Relaxed point defects in Ba2ZnSb2 (Ibam)

Each is one defect in a periodic cell, named by the atoms that it adds and removes. Nearby atoms may have rearranged, and its site needn't be the most stable one. Unless it was free, the lattice is the bulk crystal's, which may come from another functional.

One Sb vacancy (Ba20Sb19Zn10, charge +3), loosely relaxed in r2SCAN+rVV10:
49
Lattice="-3.5983 7.0807 -10.4493 -3.5983 -7.0807 -10.4493 -10.7949 7.0807 3.4831" pbc="T T T"
Zn -7.342 -0.165 -19
Sb -8.585 1.609 -17.503
Zn -7.195 -0.006 -15.698
Sb -8.648 -1.549 -13.969
Ba -9.33 1.945 -13.959
Ba -12.924 5.157 -13.958
Sb -16.467 5.587 -13.978
Ba -5.028 -1.916 -13.922
Sb -5.721 1.556 -13.928
Sb -9.334 5.515 -13.924
Ba -15.791 9.056 -13.777
Zn -7.202 -0.015 -12.196
Zn -10.81 7.084 -12.195
Ba -12.2 1.986 -10.62
Ba -9.334 -1.934 -10.452
Sb -5.722 -1.593 -10.463
Sb -8.653 1.572 -10.461
Ba -5.06 1.923 -10.451
Ba -8.66 5.145 -10.458
Sb -9.344 8.651 -10.451
Ba -5.875 -5.173 -10.447
Sb -12.277 5.532 -10.423
Sb -5.02 5.562 -10.448
Ba -12.928 9.03 -10.439
Zn -7.189 -0.026 -8.738
Zn -10.776 7.086 -8.715
Ba -5.069 -1.923 -6.984
Sb -8.725 -1.522 -6.977
Sb -5.707 1.547 -6.968
Ba -9.189 1.947 -6.975
Ba -12.963 5.243 -6.963
Sb -9.366 5.501 -6.954
Sb -12.283 8.616 -6.95
Ba -8.651 9.042 -6.967
Ba -12.25 12.111 -6.969
Ba -5.826 5.072 -6.883
Zn -7.18 -0.016 -5.212
Zn -10.784 7.078 -5.199
Ba -2.254 -1.997 -3.553
Sb -8.662 1.583 -3.497
Ba -5.048 1.936 -3.474
Ba -8.634 5.148 -3.465
Sb -12.274 5.549 -3.461
Sb -9.307 8.641 -3.496
Ba -12.929 9.051 -3.471
Sb -1.393 1.617 -3.41
Zn -10.798 7.089 -1.727
Sb -9.28 5.59 0.045
Zn -10.954 6.919 1.575

One Sb vacancy (Ba20Sb19Zn10, charge +1), loosely relaxed in r2SCAN+rVV10:
49
Lattice="-3.5983 7.0807 -10.4493 -3.5983 -7.0807 -10.4493 -10.7949 7.0807 3.4831" pbc="T T T"
Zn -7.086 0.106 -19.463
Sb -8.597 1.578 -17.549
Zn -7.196 -0.009 -15.742
Ba -5.066 -1.932 -13.971
Sb -8.663 -1.555 -13.982
Sb -5.734 1.564 -13.951
Ba -9.324 1.937 -13.99
Sb -16.503 5.592 -14.043
Ba -12.948 5.146 -13.947
Sb -9.321 5.519 -13.922
Ba -15.843 9.039 -13.854
Zn -7.208 -0.02 -12.217
Zn -10.819 7.069 -12.191
Ba -5.881 -5.179 -10.45
Ba -9.364 -1.93 -10.465
Sb -5.733 -1.6 -10.467
Sb -8.69 1.542 -10.458
Ba -12.244 1.942 -10.526
Ba -5.072 1.919 -10.46
Ba -8.678 5.11 -10.456
Sb -12.305 5.511 -10.43
Sb -5.157 5.45 -10.447
Sb -9.368 8.639 -10.444
Ba -12.957 9.035 -10.431
Zn -7.192 -0.038 -8.732
Zn -10.805 7.055 -8.707
Ba -5.055 -1.942 -6.956
Sb -8.703 -1.556 -6.973
Sb -5.729 1.559 -6.964
Ba -9.243 1.924 -6.97
Ba -12.971 5.15 -6.952
Ba -5.72 5.172 -7.029
Sb -9.353 5.485 -6.952
Ba -8.644 9.002 -6.963
Ba -12.245 12.104 -6.971
Sb -12.306 8.578 -6.944
Zn -7.185 -0.02 -5.209
Zn -10.792 7.059 -5.192
Sb -8.684 1.57 -3.493
Ba -5.045 1.939 -3.481
Ba -8.639 5.149 -3.452
Sb -9.312 8.638 -3.476
Ba -12.931 9.043 -3.456
Ba -2.133 -1.9 -3.421
Sb -1.404 1.593 -3.371
Sb -12.277 5.541 -3.446
Zn -10.804 7.088 -1.681
Sb -9.32 5.586 0.101
Zn -10.688 7.193 2.044

One Sb vacancy (Ba20Sb19Zn10, charge -1), loosely relaxed in r2SCAN+rVV10:
49
Lattice="-3.5983 7.0807 -10.4493 -3.5983 -7.0807 -10.4493 -10.7949 7.0807 3.4831" pbc="T T T"
Zn -7.036 0.211 -19.279
Sb -8.763 1.614 -17.364
Zn -7.205 -0.014 -15.697
Ba -5.067 -1.991 -13.927
Sb -8.681 -1.562 -13.938
Sb -5.714 1.544 -13.904
Ba -9.331 1.939 -13.932
Ba -12.962 5.123 -13.941
Sb -16.452 5.486 -13.872
Sb -9.323 5.513 -13.929
Ba -15.873 8.984 -13.835
Zn -7.199 -0.028 -12.186
Zn -10.809 7.064 -12.194
Ba -12.287 1.874 -10.534
Ba -8.652 5.112 -10.466
Sb -5.119 5.482 -10.459
Sb -9.296 8.619 -10.467
Ba -5.681 -5.227 -10.45
Ba -9.36 -1.972 -10.441
Sb -5.711 -1.597 -10.434
Sb -8.706 1.529 -10.427
Ba -5.072 1.955 -10.449
Sb -12.279 5.472 -10.434
Ba -12.914 9.026 -10.428
Zn -7.193 -0.033 -8.714
Zn -10.781 7.072 -8.731
Sb -8.745 -1.524 -6.968
Sb -5.74 1.575 -6.958
Ba -9.246 1.956 -6.968
Ba -12.943 5.203 -6.972
Ba -5.674 5.209 -7.018
Sb -9.333 5.506 -6.969
Sb -12.282 8.646 -6.976
Ba -8.666 9.043 -6.982
Ba -12.377 12.345 -6.961
Ba -5.081 -1.965 -6.943
Zn -7.21 -0.027 -5.203
Zn -10.799 7.086 -5.213
Ba -2.107 -1.919 -3.454
Sb -8.699 1.558 -3.498
Sb -1.556 1.563 -3.531
Ba -5.045 1.932 -3.488
Ba -8.653 5.133 -3.5
Sb -12.297 5.501 -3.506
Sb -9.304 8.626 -3.492
Ba -12.933 9.065 -3.504
Zn -10.829 7.062 -1.73
Sb -9.286 5.444 -0.071
Zn -10.668 7.231 1.832

One Sb vacancy (Ba20Sb19Zn10, charge +2, atomic moments summing to 0.3 μB), relaxed in r2SCAN+rVV10:
49
Lattice="-3.5983 7.0807 -10.4493 -3.5983 -7.0807 -10.4493 -10.7949 7.0807 3.4831" pbc="T T T"
Zn -7.259 -0.072 -19.141
Sb -8.608 1.593 -17.503
Zn -7.201 -0.01 -15.708
Sb -8.662 -1.55 -13.968
Ba -9.332 1.94 -13.964
Sb -16.49 5.575 -13.99
Ba -5.039 -1.922 -13.937
Sb -5.719 1.558 -13.941
Ba -12.931 5.153 -13.95
Sb -9.331 5.515 -13.927
Ba -15.817 9.04 -13.833
Zn -7.201 -0.01 -12.205
Zn -10.812 7.081 -12.194
Ba -12.224 1.963 -10.554
Ba -5.846 -5.166 -10.451
Ba -9.335 -1.933 -10.458
Sb -5.723 -1.59 -10.462
Sb -8.672 1.563 -10.459
Ba -5.05 1.918 -10.455
Ba -8.67 5.138 -10.455
Sb -5.066 5.521 -10.451
Sb -12.283 5.521 -10.432
Sb -9.345 8.649 -10.448
Ba -12.936 9.027 -10.433
Zn -7.189 -0.017 -8.733
Zn -10.787 7.078 -8.709
Ba -5.061 -1.923 -6.975
Sb -8.707 -1.534 -6.976
Sb -5.718 1.561 -6.966
Ba -9.24 1.941 -6.97
Ba -12.951 5.183 -6.96
Sb -9.347 5.504 -6.952
Ba -8.655 9.029 -6.966
Ba -12.256 12.14 -6.969
Ba -5.782 5.11 -6.941
Sb -12.284 8.611 -6.95
Zn -7.183 -0.01 -5.214
Zn -10.786 7.073 -5.197
Ba -2.198 -1.954 -3.5
Sb -8.673 1.577 -3.495
Ba -5.048 1.937 -3.477
Ba -8.634 5.15 -3.466
Sb -12.277 5.539 -3.459
Sb -9.307 8.641 -3.483
Ba -12.938 9.038 -3.475
Sb -1.412 1.597 -3.409
Zn -10.801 7.085 -1.715
Sb -9.302 5.569 0.049
Zn -10.853 7.015 1.719

One Ba vacancy (Ba19Sb20Zn10, charge -2), relaxed in r2SCAN+rVV10:
49
Lattice="-3.5983 7.0807 -10.4493 -3.5983 -7.0807 -10.4493 -10.7949 7.0807 3.4831" pbc="T T T"
Zn -7.174 -0.001 -19.157
Sb -8.697 1.564 -17.424
Zn -7.175 0.007 -15.673
Sb -8.687 -1.529 -13.966
Sb -5.687 1.58 -13.95
Ba -9.349 1.987 -13.954
Sb -9.252 5.557 -13.987
Sb -12.851 1.635 -13.86
Ba -12.905 5.16 -13.942
Sb -16.491 5.495 -13.899
Ba -4.96 -1.896 -13.816
Zn -7.221 0.022 -12.205
Zn -10.745 7.128 -12.226
Sb -12.244 5.538 -10.56
Ba -9.343 -1.931 -10.477
Sb -5.776 -1.529 -10.469
Sb -8.684 1.615 -10.459
Ba -5.046 1.901 -10.469
Ba -8.664 5.236 -10.453
Sb -9.255 8.697 -10.505
Ba -12.849 9.012 -10.458
Ba -5.69 -5.079 -10.444
Ba -12.245 2.009 -10.366
Sb -5.078 5.504 -10.44
Zn -7.224 0.004 -8.733
Zn -11.203 6.66 -8.427
Ba -4.962 -1.917 -7.112
Sb -8.661 -1.594 -6.971
Sb -5.682 1.57 -7.003
Ba -9.389 1.916 -6.976
Ba -5.73 5.14 -6.977
Sb -9.289 5.434 -6.973
Sb -12.329 8.619 -6.967
Ba -8.749 8.933 -6.957
Sb -12.92 1.546 -6.937
Ba -12.231 12.205 -6.947
Zn -11.25 6.6 -5.549
Zn -7.153 0.009 -5.271
Ba -2.113 -1.919 -3.473
Sb -8.643 1.608 -3.528
Sb -1.447 1.592 -3.459
Ba -12.243 1.969 -3.53
Ba -4.999 1.976 -3.51
Ba -8.672 5.238 -3.497
Ba -12.837 8.991 -3.498
Sb -12.245 5.513 -3.373
Zn -10.736 7.129 -1.717
Sb -9.28 5.523 0.027
Zn -10.762 7.087 1.779

One interstitial Sb atom (Ba20Sb21Zn10, charge +1), loosely relaxed in r2SCAN+rVV10:
51
Lattice="-3.5983 7.0807 -10.4493 -3.5983 -7.0807 -10.4493 -10.7949 7.0807 3.4831" pbc="T T T"
Zn -7.199 -0.045 -19.095
Sb -8.626 1.565 -17.342
Zn -7.177 -0.014 -15.64
Ba -5.041 -1.902 -13.939
Sb -8.652 -1.554 -13.892
Sb -5.674 1.516 -13.894
Ba -9.292 1.943 -13.919
Ba -5.733 5.001 -13.906
Ba -12.914 5.158 -13.903
Sb -16.478 5.523 -13.919
Sb -9.268 5.523 -13.916
Ba -15.805 9.026 -13.845
Zn -10.79 7.075 -12.193
Zn -7.152 -0.018 -12.141
Ba -11.946 1.855 -10.67
Sb -12.206 5.51 -10.485
Ba -9.283 -1.927 -10.392
Sb -5.721 -1.569 -10.352
Sb -8.535 1.603 -10.42
Ba -5.001 1.896 -10.398
Ba -8.64 5.157 -10.447
Sb -5.056 5.492 -10.396
Sb -9.382 8.677 -10.426
Ba -12.921 8.979 -10.444
Ba -5.981 -5.23 -10.161
Zn -7.142 -0.001 -8.653
Sb -14.363 2.769 -8.675
Zn -10.771 7.067 -8.7
Ba -9.227 1.967 -6.96
Ba -5.016 -1.927 -6.938
Sb -8.657 -1.56 -6.922
Sb -12.745 1.35 -6.883
Sb -5.659 1.573 -6.905
Ba -5.72 5.126 -6.906
Ba -12.875 5.18 -6.901
Sb -9.276 5.527 -6.949
Sb -12.246 8.6 -6.944
Ba -8.632 9.024 -6.919
Ba -12.181 12.076 -6.927
Zn -7.162 -0.015 -5.197
Zn -10.75 7.064 -5.196
Sb -1.583 1.349 -3.508
Sb -8.667 1.573 -3.487
Ba -8.608 5.124 -3.476
Sb -9.298 8.646 -3.499
Ba -12.905 9.031 -3.506
Ba -5.102 1.967 -3.427
Sb -12.244 5.522 -3.435
Zn -10.729 7.049 -1.749
Sb -9.268 5.503 0.014
Zn -10.757 6.868 1.783

One interstitial Sb atom (Ba20Sb21Zn10, charge -1), loosely relaxed in r2SCAN+rVV10:
51
Lattice="-3.5983 7.0807 -10.4493 -3.5983 -7.0807 -10.4493 -10.7949 7.0807 3.4831" pbc="T T T"
Zn -7.222 -0.001 -19.177
Sb -8.701 1.536 -17.471
Zn -7.219 0.008 -15.718
Ba -9.386 2.003 -14.083
Sb -8.672 -1.536 -13.96
Sb -5.758 1.601 -14
Sb -16.466 5.572 -13.96
Ba -5.086 -1.894 -13.945
Ba -12.906 5.191 -13.924
Sb -9.33 5.545 -13.906
Ba -15.848 9.05 -13.925
Zn -7.283 0.076 -12.196
Zn -10.784 7.088 -12.147
Sb -9.121 1.498 -10.775
Ba -4.793 1.856 -10.679
Ba -5.766 -5.142 -10.456
Ba -9.415 -1.963 -10.501
Sb -5.759 -1.53 -10.457
Sb -5.049 5.52 -10.508
Ba -12.942 9.051 -10.46
Ba -12.402 2.014 -10.444
Ba -8.667 5.069 -10.434
Sb -12.331 5.57 -10.424
Sb -9.302 8.612 -10.393
Zn -7.228 -0.089 -8.727
Sb -7.189 2.464 -8.69
Zn -10.784 7.075 -8.691
Sb -8.644 -1.529 -6.955
Sb -13.03 1.634 -6.963
Ba -5.725 5.077 -6.978
Sb -12.168 8.715 -6.974
Ba -8.635 9.017 -6.963
Ba -12.251 12.278 -6.992
Ba -5.001 -1.946 -6.923
Ba -12.941 5.192 -6.941
Sb -9.358 5.519 -6.906
Ba -9.606 1.85 -6.736
Sb -5.269 1.521 -6.624
Zn -7.109 0.089 -5.221
Zn -10.767 7.112 -5.213
Ba -2.175 -1.885 -3.469
Sb -1.504 1.6 -3.481
Ba -8.629 5.192 -3.499
Sb -12.263 5.534 -3.478
Sb -9.292 8.679 -3.487
Ba -12.792 9.099 -3.486
Sb -8.642 1.605 -3.416
Ba -5.008 2.002 -3.32
Zn -10.796 7.077 -1.745
Sb -9.338 5.532 -0.002
Zn -10.835 7.109 1.73

One interstitial Ba atom (Ba21Sb20Zn10, charge +2), loosely relaxed in r2SCAN+rVV10:
51
Lattice="-3.5983 7.0807 -10.4493 -3.5983 -7.0807 -10.4493 -10.7949 7.0807 3.4831" pbc="T T T"
Zn -7.228 0.012 -19.167
Sb -8.633 1.616 -17.396
Zn -7.174 0.001 -15.654
Ba -5.043 -1.92 -13.966
Ba -9.399 1.868 -13.966
Sb -16.519 5.533 -13.95
Sb -9.396 5.48 -13.962
Sb -8.663 -1.595 -13.902
Sb -5.767 1.585 -13.938
Ba -12.99 5.166 -13.896
Ba -15.819 9.026 -13.946
Zn -7.2 -0.003 -12.208
Zn -10.873 7.083 -12.208
Ba -5.511 -4.86 -10.685
Ba -8.914 4.873 -10.675
Sb -5.701 -1.473 -10.451
Sb -8.723 1.48 -10.467
Sb -5.061 5.484 -10.49
Sb -9.404 8.696 -10.468
Ba -9.364 -1.949 -10.443
Ba -12.304 1.917 -10.448
Ba -5.091 1.958 -10.443
Sb -12.321 5.536 -10.428
Ba -13.014 9.031 -10.437
Zn -7.221 -0.001 -8.705
Zn -10.806 7.089 -8.699
Ba -7.219 7.088 -8.714
Ba -5.076 -1.946 -6.973
Sb -8.74 -1.474 -6.957
Sb -12.914 1.564 -6.975
Ba -9.351 1.958 -6.968
Sb -12.323 8.635 -6.958
Ba -12.288 12.242 -6.983
Sb -5.716 1.483 -6.949
Ba -12.957 5.158 -6.949
Sb -9.387 5.477 -6.923
Ba -5.522 4.872 -6.742
Ba -8.925 9.295 -6.737
Zn -7.238 0.003 -5.207
Zn -10.848 7.066 -5.177
Ba -2.199 -1.933 -3.511
Sb -8.678 1.584 -3.477
Sb -1.484 1.561 -3.524
Ba -5.041 1.871 -3.45
Sb -12.305 5.501 -3.481
Ba -12.945 9 -3.48
Ba -8.634 5.143 -3.449
Sb -9.357 8.633 -3.443
Zn -10.823 7.046 -1.742
Sb -9.348 5.497 0.001
Zn -10.794 7.071 1.698

One interstitial Ba atom (Ba21Sb20Zn10, charge +1, atomic moments summing to 0.3 μB), loosely relaxed in r2SCAN+rVV10:
51
Lattice="-3.5983 7.0807 -10.4493 -3.5983 -7.0807 -10.4493 -10.7949 7.0807 3.4831" pbc="T T T"
Zn -7.218 0.007 -19.168
Sb -8.635 1.615 -17.404
Zn -7.176 0.007 -15.664
Ba -5.062 -1.915 -13.966
Ba -9.391 1.872 -13.98
Sb -16.493 5.533 -13.953
Sb -9.372 5.484 -13.957
Sb -8.675 -1.591 -13.903
Sb -5.756 1.582 -13.931
Ba -12.978 5.167 -13.901
Ba -15.826 9.027 -13.934
Zn -7.204 0.001 -12.211
Zn -10.871 7.087 -12.199
Ba -5.517 -4.882 -10.636
Ba -8.919 4.89 -10.632
Sb -5.707 -1.478 -10.456
Sb -8.732 1.479 -10.471
Sb -5.049 5.476 -10.494
Sb -9.408 8.701 -10.466
Ba -9.346 -1.957 -10.435
Ba -12.3 1.932 -10.446
Ba -5.114 1.97 -10.436
Sb -12.344 5.536 -10.425
Ba -13.012 9.029 -10.448
Zn -7.222 -0.001 -8.705
Zn -10.819 7.09 -8.698
Ba -7.22 7.088 -8.713
Ba -5.095 -1.958 -6.976
Sb -8.736 -1.48 -6.954
Sb -12.884 1.544 -6.977
Ba -9.331 1.967 -6.976
Sb -12.35 8.624 -6.955
Ba -12.283 12.229 -6.99
Sb -5.709 1.483 -6.944
Ba -12.952 5.151 -6.943
Sb -9.393 5.473 -6.925
Ba -5.526 4.891 -6.783
Ba -8.922 9.276 -6.777
Zn -7.233 0.002 -5.203
Zn -10.849 7.064 -5.181
Ba -2.196 -1.931 -3.491
Sb -8.689 1.58 -3.485
Sb -1.501 1.56 -3.518
Ba -8.651 5.145 -3.473
Sb -12.312 5.512 -3.467
Ba -12.943 9.009 -3.484
Ba -5.053 1.868 -3.435
Sb -9.343 8.635 -3.445
Zn -10.82 7.057 -1.741
Sb -9.327 5.51 -0.013
Zn -10.788 7.066 1.699

One interstitial Zn atom (Ba20Sb20Zn11, charge +2), relaxed in r2SCAN+rVV10:
51
Lattice="-3.5983 7.0807 -10.4493 -3.5983 -7.0807 -10.4493 -10.7949 7.0807 3.4831" pbc="T T T"
Zn -7.22 0.028 -19.151
Sb -8.938 1.447 -17.537
Zn -7.269 -0.042 -15.71
Ba -5.065 -1.924 -13.973
Sb -5.825 1.59 -14.013
Sb -16.536 5.52 -13.951
Sb -9.362 5.476 -13.958
Ba -15.801 8.989 -13.951
Sb -8.675 -1.601 -13.909
Ba -9.415 1.887 -13.944
Ba -12.963 5.161 -13.895
Zn -7.223 -0.004 -12.216
Zn -10.761 7.039 -12.153
Ba -5.633 -4.906 -10.6
Ba -8.796 4.898 -10.579
Sb -5.694 -1.459 -10.472
Sb -8.743 1.46 -10.455
Ba -5.116 1.993 -10.462
Ba -9.37 -1.984 -10.42
Ba -12.295 1.907 -10.422
Sb -12.288 5.519 -10.43
Ba -13.022 8.99 -10.436
Sb -5.313 5.631 -10.339
Sb -9.1 8.533 -10.333
Zn -7.218 -0.005 -8.708
Zn -10.804 7.104 -8.716
Zn -7.222 7.091 -8.707
Sb -9.115 5.636 -7.076
Ba -5.069 -1.984 -6.994
Sb -5.687 1.461 -6.964
Ba -9.326 1.987 -6.954
Ba -12.954 5.187 -6.99
Sb -12.298 8.672 -6.988
Sb -8.742 -1.46 -6.944
Sb -12.927 1.592 -6.949
Ba -12.272 12.272 -6.947
Ba -5.631 4.9 -6.841
Ba -8.808 9.269 -6.821
Zn -10.758 7.109 -5.255
Zn -7.207 -0.002 -5.203
Sb -12.223 5.481 -3.561
Ba -2.215 -1.92 -3.52
Sb -1.481 1.556 -3.523
Ba -5.015 1.883 -3.473
Ba -12.937 8.987 -3.508
Sb -8.604 1.593 -3.405
Ba -8.619 5.156 -3.444
Sb -9.351 8.63 -3.446
Zn -10.815 7.041 -1.743
Sb -9.41 5.48 0.078
Zn -10.873 7.109 1.773

Sb in place of one Ba atom (Ba19Sb21Zn10, charge +1), relaxed in r2SCAN+rVV10:
50
Lattice="-3.5983 7.0807 -10.4493 -3.5983 -7.0807 -10.4493 -10.7949 7.0807 3.4831" pbc="T T T"
Zn -7.277 -0.017 -19.074
Sb -8.722 1.547 -17.408
Zn -7.2 -0.005 -15.656
Sb -8.707 -1.559 -13.948
Sb -5.726 1.573 -13.923
Ba -9.359 1.934 -13.938
Ba -12.941 5.106 -13.907
Sb -9.33 5.507 -13.904
Sb -16.509 5.56 -13.933
Ba -15.868 9.073 -13.906
Ba -5.006 -1.914 -13.841
Zn -7.215 0.001 -12.19
Zn -10.692 7.147 -12.202
Sb -5.75 -1.563 -10.468
Ba -12.221 1.918 -10.499
Ba -8.61 5.141 -10.463
Ba -5.748 -5.096 -10.441
Ba -9.348 -1.938 -10.439
Sb -8.666 1.569 -10.438
Ba -4.997 1.876 -10.449
Sb -5.025 5.558 -10.44
Sb -9.295 8.63 -10.425
Ba -12.961 9.026 -10.405
Sb -12.278 5.418 -10.272
Zn -7.189 -0.008 -8.714
Zn -10.86 7.133 -8.672
Sb -12.534 4.544 -7.351
Ba -4.984 -1.933 -7.079
Sb -8.663 -1.583 -6.951
Sb -12.877 1.664 -7.015
Ba -9.324 1.865 -6.957
Sb -9.579 5.36 -6.979
Sb -12.241 8.72 -6.974
Sb -5.727 1.561 -6.944
Ba -5.795 5.108 -6.936
Ba -8.706 9.028 -6.935
Ba -12.242 12.231 -6.946
Zn -10.974 7.012 -5.29
Zn -7.174 -0.038 -5.212
Ba -2.152 -1.944 -3.503
Sb -1.464 1.585 -3.484
Ba -5.007 1.961 -3.493
Sb -12.283 5.527 -3.467
Sb -9.312 8.595 -3.507
Ba -12.928 9.036 -3.491
Sb -8.683 1.501 -3.43
Ba -8.683 5.133 -3.443
Zn -10.803 7.08 -1.75
Sb -9.319 5.518 0.029
Zn -10.824 7.092 1.686

Sb in place of one Ba atom (Ba19Sb21Zn10, charge -1), relaxed in r2SCAN+rVV10:
50
Lattice="-3.5983 7.0807 -10.4493 -3.5983 -7.0807 -10.4493 -10.7949 7.0807 3.4831" pbc="T T T"
Zn -7.206 0.01 -19.079
Sb -8.692 1.571 -17.401
Zn -7.153 0.032 -15.667
Ba -12.836 5.208 -13.955
Ba -4.931 -1.929 -13.905
Sb -8.637 -1.5 -13.948
Sb -5.63 1.582 -13.933
Ba -9.313 2.029 -13.944
Sb -16.447 5.539 -13.93
Sb -9.203 5.59 -13.945
Ba -15.783 9.07 -13.886
Sb -12.771 1.707 -13.785
Zn -7.151 0.049 -12.258
Zn -10.675 7.228 -12.242
Sb -12.194 5.601 -10.616
Ba -9.321 -1.895 -10.46
Sb -9.213 8.776 -10.526
Ba -5.776 -5.141 -10.422
Sb -5.692 -1.567 -10.422
Sb -8.591 1.568 -10.436
Ba -5.04 1.967 -10.445
Ba -12.207 2.089 -10.369
Ba -8.65 5.297 -10.437
Sb -5.026 5.533 -10.401
Ba -12.781 9.038 -10.432
Zn -7.163 0.049 -8.633
Zn -11.364 6.473 -8.314
Sb -13.675 4.47 -7.439
Ba -4.925 -1.929 -7.021
Sb -8.629 -1.592 -6.971
Sb -5.63 1.58 -6.974
Sb -9.334 5.378 -6.957
Sb -12.383 8.56 -6.963
Sb -12.936 1.659 -6.887
Ba -9.326 1.917 -6.945
Ba -5.747 5.142 -6.939
Ba -8.852 8.849 -6.922
Ba -12.234 12.113 -6.915
Zn -11.884 5.996 -5.813
Zn -7.104 0.035 -5.238
Sb -8.599 1.655 -3.534
Ba -4.927 2.023 -3.516
Ba -8.682 5.294 -3.512
Ba -12.739 8.966 -3.516
Ba -2.076 -1.904 -3.427
Sb -1.402 1.579 -3.444
Sb -12.215 5.508 -3.278
Zn -10.662 7.165 -1.702
Sb -9.233 5.581 0.086
Zn -10.738 7.138 1.788

Sb in place of one Ba atom (Ba19Sb21Zn10, charge -3), loosely relaxed in r2SCAN+rVV10:
50
Lattice="-3.5983 7.0807 -10.4493 -3.5983 -7.0807 -10.4493 -10.7949 7.0807 3.4831" pbc="T T T"
Zn -7.138 -0.044 -19.109
Sb -8.67 1.557 -17.416
Zn -7.126 0.015 -15.665
Sb -8.67 -1.475 -13.966
Sb -5.623 1.611 -13.964
Ba -9.324 2.063 -13.985
Ba -12.846 5.228 -13.973
Sb -9.177 5.614 -13.987
Sb -16.444 5.489 -13.884
Ba -4.874 -1.884 -13.757
Sb -12.768 1.722 -13.792
Zn -7.219 0.141 -12.263
Zn -10.649 7.242 -12.253
Sb -12.193 5.616 -10.691
Sb -9.148 8.83 -10.575
Ba -9.281 -1.856 -10.49
Sb -5.806 -1.398 -10.492
Sb -8.665 1.7 -10.463
Ba -5.075 1.994 -10.47
Ba -5.613 -5.057 -10.419
Ba -8.693 5.344 -10.404
Sb -5.033 5.529 -10.41
Ba -12.759 9.028 -10.437
Ba -12.232 2.142 -10.291
Zn -7.208 0.095 -8.702
Zn -11.714 6.173 -8.218
Ba -4.889 -1.909 -7.189
Sb -8.584 -1.61 -6.98
Sb -5.618 1.594 -7.003
Ba -9.297 1.929 -6.951
Sb -13.802 4.264 -6.98
Sb -9.348 5.393 -6.969
Sb -12.413 8.531 -6.956
Ba -8.892 8.812 -6.957
Sb -12.722 1.344 -6.904
Ba -5.761 5.163 -6.949
Ba -12.149 12.076 -6.932
Zn -11.928 5.974 -5.748
Zn -7.073 0.031 -5.274
Sb -8.592 1.672 -3.536
Ba -12.223 2.019 -3.529
Ba -4.914 2.049 -3.533
Ba -8.688 5.313 -3.533
Ba -12.733 8.966 -3.506
Ba -2.084 -1.893 -3.418
Sb -1.388 1.601 -3.423
Sb -12.183 5.528 -3.211
Zn -10.632 7.194 -1.666
Sb -9.213 5.553 0.059
Zn -10.705 7.064 1.786

Sb in place of one Ba atom (Ba19Sb21Zn10, charge -2, atomic moments summing to 0.4 μB), relaxed in r2SCAN+rVV10:
50
Lattice="-3.5983 7.0807 -10.4493 -3.5983 -7.0807 -10.4493 -10.7949 7.0807 3.4831" pbc="T T T"
Zn -7.161 -0.031 -19.091
Sb -8.674 1.559 -17.418
Zn -7.133 0.013 -15.661
Sb -8.661 -1.484 -13.961
Sb -5.63 1.598 -13.952
Ba -9.321 2.055 -13.982
Ba -12.838 5.221 -13.969
Sb -9.184 5.604 -13.981
Sb -16.447 5.497 -13.891
Ba -4.872 -1.898 -13.802
Sb -12.768 1.722 -13.786
Zn -7.202 0.102 -12.274
Zn -10.659 7.231 -12.255
Sb -12.188 5.618 -10.671
Sb -9.174 8.812 -10.561
Ba -9.312 -1.869 -10.475
Sb -5.798 -1.484 -10.469
Ba -5.07 1.983 -10.466
Ba -5.689 -5.108 -10.422
Sb -8.625 1.632 -10.449
Ba -8.66 5.326 -10.433
Sb -5.036 5.532 -10.407
Ba -12.764 9.042 -10.446
Ba -12.233 2.137 -10.319
Zn -7.186 0.068 -8.663
Zn -11.52 6.348 -8.286
Ba -4.882 -1.917 -7.129
Sb -13.777 4.338 -7.105
Sb -8.61 -1.598 -6.974
Sb -5.614 1.587 -6.997
Sb -9.356 5.381 -6.966
Sb -12.409 8.529 -6.958
Sb -12.828 1.474 -6.892
Ba -9.307 1.922 -6.943
Ba -5.751 5.149 -6.947
Ba -8.869 8.839 -6.936
Ba -12.204 12.088 -6.924
Zn -11.911 5.977 -5.774
Zn -7.08 0.033 -5.262
Sb -8.593 1.667 -3.538
Ba -12.207 2.011 -3.486
Ba -4.919 2.04 -3.527
Ba -8.686 5.314 -3.522
Ba -12.728 8.96 -3.506
Ba -2.081 -1.901 -3.425
Sb -1.393 1.593 -3.428
Sb -12.184 5.526 -3.231
Zn -10.638 7.187 -1.673
Sb -9.218 5.567 0.072
Zn -10.728 7.088 1.78

Ba in place of one Sb atom (Ba21Sb19Zn10, charge +1), relaxed in r2SCAN+rVV10:
50
Lattice="-3.5983 7.0807 -10.4493 -3.5983 -7.0807 -10.4493 -10.7949 7.0807 3.4831" pbc="T T T"
Zn -6.996 0.261 -19.59
Sb -8.598 1.618 -17.56
Zn -7.195 0.06 -15.744
Sb -16.498 5.649 -14.051
Sb -8.686 -1.522 -13.989
Ba -9.345 1.951 -13.968
Ba -12.986 5.198 -13.952
Ba -5.112 -1.889 -13.917
Sb -5.789 1.583 -13.917
Ba -5.831 5.16 -13.874
Sb -9.368 5.523 -13.913
Ba -15.823 9.088 -13.856
Zn -7.291 -0.018 -12.163
Zn -10.856 7.097 -12.186
Ba -12.432 2.132 -10.703
Ba -9.382 -2.014 -10.463
Sb -5.313 5.396 -10.465
Ba -5.958 -5.201 -10.421
Sb -5.793 -1.605 -10.419
Sb -8.884 1.532 -10.365
Ba -5.171 1.871 -10.438
Ba -8.804 5.089 -10.422
Sb -12.373 5.585 -10.444
Sb -9.42 8.643 -10.432
Ba -12.995 9.048 -10.422
Zn -7.29 -0.026 -8.679
Zn -10.853 7.07 -8.682
Ba -11.307 0.562 -7.808
Ba -5.647 5.258 -7.063
Ba -5.039 -1.932 -6.962
Sb -5.582 1.527 -6.963
Ba -8.703 9.092 -6.964
Sb -8.764 -1.502 -6.915
Ba -12.916 5.009 -6.938
Sb -9.236 5.701 -6.917
Sb -12.416 8.429 -6.917
Ba -12.653 11.707 -6.888
Ba -8.746 2.397 -6.812
Zn -7.171 -0.012 -5.207
Zn -10.824 7.058 -5.173
Sb -8.68 1.613 -3.486
Ba -5.065 1.956 -3.45
Sb -9.346 8.685 -3.509
Ba -8.639 5.234 -3.405
Sb -12.253 5.533 -3.389
Ba -12.897 9.042 -3.415
Sb -1.463 1.594 -3.331
Zn -10.827 7.065 -1.627
Sb -9.245 5.645 0.182
Zn -10.876 7.08 2.025
